Relaxed structures: P-421m BaTe3(001) on P-43m Cu3NbS4(100)

1 cell of BaTe3(001) on 2 of Cu3NbS4(100), with [100] along [011]; the film is strained by −3.3% and −3.3% in the plane and +2.9% along its normal. The learned potential PET-MAD placed the film on the substrate, for up to three pairs of terminations. DFT then relaxed up to 6 Å on each side of the interface, with the rest of the substrate held and the rest of the film rigid, and the same atoms of each slab alone.

The interface (10 Ba, 24 Cu, 8 Nb, 32 S and 30 Te atoms), relaxed in r2SCAN+rVV10:
104
Lattice="5.4478 5.4478 0 -5.4478 5.4478 0 0 0 60.48" pbc="T T F"
Cu 2.723 2.729 7.381
S 1.376 1.378 8.542
S -1.334 4.114 8.545
S 1.337 6.786 8.543
S -1.372 9.522 8.54
Nb -2.721 2.725 9.725
Nb 2.727 2.726 9.909
Cu 0 2.785 9.873
Cu -2.665 5.447 9.871
Cu 2.659 5.452 9.873
Cu 0.005 8.108 9.875
S 4.041 6.854 11.125
S 1.407 9.488 11.126
S 1.392 4.055 11.23
S -1.394 6.839 11.231
Cu -2.723 2.725 12.522
Cu 2.723 2.725 12.595
S 1.389 1.389 13.947
S -1.389 4.059 13.947
S 4.058 4.059 13.947
S 1.389 6.837 13.947
Nb -2.724 2.724 15.282
Cu 0 2.724 15.282
Nb 2.724 2.724 15.282
Cu -2.724 5.448 15.282
Cu 2.724 5.448 15.282
Cu 0 8.172 15.282
S -1.389 1.389 16.616
S -4.059 4.059 16.616
S 1.389 4.059 16.616
S -1.389 6.837 16.616
Cu -2.724 2.724 18.006
Cu 2.724 2.724 18.006
S 1.389 1.389 19.395
S -1.389 4.059 19.395
S 4.058 4.059 19.395
S 1.389 6.837 19.395
Nb -2.724 2.724 20.73
Cu 0 2.724 20.73
Nb 2.724 2.724 20.73
Cu -2.724 5.448 20.73
Cu 2.724 5.448 20.73
Cu 0 8.172 20.73
S -1.389 1.389 22.064
S -4.059 4.059 22.064
S 1.389 4.059 22.064
S -1.389 6.837 22.064
Cu 2.723 8.171 23.418
Cu -2.724 8.169 23.496
S -1.425 4.102 24.771
S 1.427 6.787 24.77
S 1.384 1.436 24.884
S -1.38 9.449 24.885
Cu 0.014 2.87 26.107
Cu -2.745 5.443 26.147
Cu 2.747 5.442 26.143
Cu -0.01 8.016 26.111
Nb 2.726 8.166 26.098
Nb -2.722 8.166 26.295
S -1.32 1.45 27.419
S 1.327 9.431 27.424
S 1.373 4.15 27.484
S -1.371 6.736 27.487
Cu 2.731 8.16 28.803
Te -2.588 4.763 30.535
Te 2.609 6.079 30.526
Te 2.738 8.14 32.435
Ba 0.009 10.868 32.606
Ba 0.016 5.419 32.721
Te -2.714 8.142 33.349
Te 0.443 2.68 34.949
Te -0.419 8.155 34.947
Te -2.72 4.955 35.026
Te 2.744 5.878 35.027
Te 2.738 8.141 36.694
Ba 0.006 5.422 37.249
Ba 0.006 10.865 37.253
Te -2.726 8.142 37.807
Te 0.503 2.708 39.493
Te -0.494 8.132 39.484
Te -2.706 4.917 39.565
Te 2.718 5.915 39.567
Te 2.738 8.141 41.248
Ba 0.006 5.422 41.804
Ba 0.006 10.865 41.807
Te -2.726 8.142 42.361
Te 0.503 2.708 44.047
Te -0.494 8.132 44.038
Te -2.706 4.917 44.119
Te 2.718 5.915 44.121
Te 2.738 8.141 45.802
Ba 0.006 5.422 46.358
Ba 0.006 10.865 46.361
Te -2.726 8.142 46.916
Te 0.462 2.7 48.582
Te -2.718 4.992 48.607
Te 2.727 5.835 48.614
Te -0.459 8.149 48.574
Te 2.738 8.141 50.165
Ba 0.001 5.43 50.924
Ba 0.005 10.877 50.927
Te -2.721 8.152 51.439
Te 0.494 2.71 53.098
Te -0.484 8.15 53.1

The strained slab of P-421m BaTe3(001) alone (10 Ba and 30 Te atoms), relaxed in r2SCAN+rVV10:
40
Lattice="5.4478 5.4478 0 -5.4478 5.4478 0 0 0 35.84" pbc="T T F"
Te -2.704 4.927 6.622
Te 2.744 5.877 6.624
Te 2.743 8.128 8.239
Ba 0.017 5.413 8.763
Ba 0.022 10.861 8.764
Te -2.706 8.137 9.509
Te -0.408 8.136 11.05
Te 0.444 2.687 11.053
Te -2.706 4.938 11.153
Te 2.743 5.882 11.153
Te 2.749 8.133 12.809
Ba 0.017 5.414 13.364
Ba 0.018 10.858 13.367
Te -2.715 8.134 13.922
Te 0.514 2.701 15.608
Te -0.483 8.124 15.598
Te -2.695 4.909 15.68
Te 2.729 5.907 15.682
Te 2.749 8.133 17.363
Ba 0.017 5.414 17.918
Ba 0.018 10.858 17.922
Te -2.715 8.134 18.476
Te 0.514 2.701 20.162
Te -2.695 4.909 20.234
Te 2.729 5.907 20.236
Te -0.483 8.124 20.153
Te 2.749 8.133 21.917
Ba 0.017 5.414 22.473
Ba 0.018 10.858 22.476
Te -2.715 8.134 23.03
Te 0.473 2.693 24.697
Te -2.707 4.984 24.722
Te 2.738 5.827 24.728
Te -0.448 8.141 24.689
Te 2.749 8.133 26.28
Ba 0.013 5.422 27.039
Ba 0.016 10.87 27.042
Te -2.71 8.145 27.554
Te 0.505 2.702 29.213
Te -0.473 8.143 29.214
